Relaxed surfaces of MgAl2Si2 (P-3m1)

Miller indices refer to the conventional cell with roughly a = 4.1 Å, c = 6.7 Å. A slab's termination, or an adsorbate's site, needn't be the most stable one. Unless it was free, the lattice is the bulk crystal's, which may come from another functional.

A (10-11) slab (6 Al, 3 Mg and 6 Si atoms), relaxed in r2SCAN:
15
Lattice="4.0649 0 0 2.0324 7.5413 0 0 0 22.4171" pbc="T T F"
Al 2.032 1.597 7.439
Si 4.065 0.308 7.741
Si 2.032 3.89 8.19
Mg 4.065 5.82 8.264
Al 4.065 2.694 9.046
Al 4.065 0.01 10.239
Si 4.065 6.274 10.931
Mg 2.032 4.255 11.209
Si 4.065 2.236 11.486
Al 2.032 0.958 12.178
Al 4.065 5.815 13.371
Mg 4.065 2.69 14.153
Si 2.032 4.62 14.227
Si 2.032 0.661 14.676
Al 2.032 6.912 14.978

A (10-11) slab with F added as an adsorbate (12 Al, 1 F, 6 Mg and 12 Si atoms), relaxed in r2SCAN with the first 16 atoms held:
31
Lattice="2.0324 7.5413 0 -8.1297 0 0 0 0 22.4171" pbc="T T F"
Al -6.097 1.597 6.189
Al -2.032 1.597 6.189
Si -4.065 0.308 6.491
Si 0 0.308 6.491
Si -6.097 3.89 6.94
Si -2.032 3.89 6.94
Mg -4.065 5.82 7.014
Mg 0 5.82 7.014
Al -4.065 2.694 7.796
Al 0 2.694 7.796
Al -4.065 0.01 8.989
Al 0 0.01 8.989
Si -4.065 6.274 9.681
Si 0 6.274 9.681
Mg -6.097 4.255 9.959
Mg -2.032 4.255 9.959
Si -4.067 2.229 10.233
Si -0.001 2.227 10.239
Al -6.097 0.943 10.954
Al -2.036 0.949 10.957
Al -4.018 5.813 12.131
Al -0.044 5.815 12.126
Si -2.027 4.539 12.895
Si -6.099 4.615 12.937
Mg -4.068 2.616 12.951
Mg 0.002 2.605 12.952
Si -6.031 0.577 13.409
Si -2.096 0.574 13.406
Al -6.097 6.919 13.732
Al -2.029 6.709 14.178
F -2.032 6.576 15.831

A (10-11) slab (12 Al, 6 Mg and 12 Si atoms), relaxed in r2SCAN with the first 16 atoms held:
30
Lattice="2.0324 7.5413 0 -8.1297 0 0 0 0 22.4171" pbc="T T F"
Al -6.097 1.597 6.189
Al -2.032 1.597 6.189
Si -4.065 0.308 6.491
Si 0 0.308 6.491
Si -6.097 3.89 6.94
Si -2.032 3.89 6.94
Mg -4.065 5.82 7.014
Mg 0 5.82 7.014
Al -4.065 2.694 7.796
Al 0 2.694 7.796
Al -4.065 0.01 8.989
Al 0 0.01 8.989
Si -4.065 6.274 9.681
Si 0 6.274 9.681
Mg -6.097 4.255 9.959
Mg -2.032 4.255 9.959
Si -4.064 2.237 10.235
Si 0.001 2.236 10.236
Al -6.097 0.959 10.927
Al -2.032 0.96 10.927
Al -4.064 5.814 12.121
Al 0 5.815 12.121
Mg -4.065 2.689 12.902
Mg 0.003 2.691 12.903
Si -6.097 4.621 12.977
Si -2.032 4.618 12.976
Si -6.096 0.66 13.426
Si -2.03 0.661 13.425
Al -6.097 6.912 13.73
Al -2.03 6.912 13.726
